Relaxed crystal structures

Sr7SnN6 (Pbcn), relaxed in r2SCAN:
{"group": "Pbcn", "cell": {"a": 11.758, "b": 6.643, "c": 14.096}, "sites": [["Sr", "4c", 0, 0.0612, 0.25], ["Sr", "8d", 0.0355, 0.2308, 0.5212], ["Sr", "8d", 0.2079, 0.3976, 0.1149], ["Sr", "8d", 0.2337, 0.3437, 0.8723], ["Sn", "4c", 0, 0.5661, 0.25], ["N", "8d", 0.0573, 0.3819, 0.3601], ["N", "8d", 0.1336, 0.2471, 0.7038], ["N", "8d", 0.165, 0.0931, 0.9938]]}
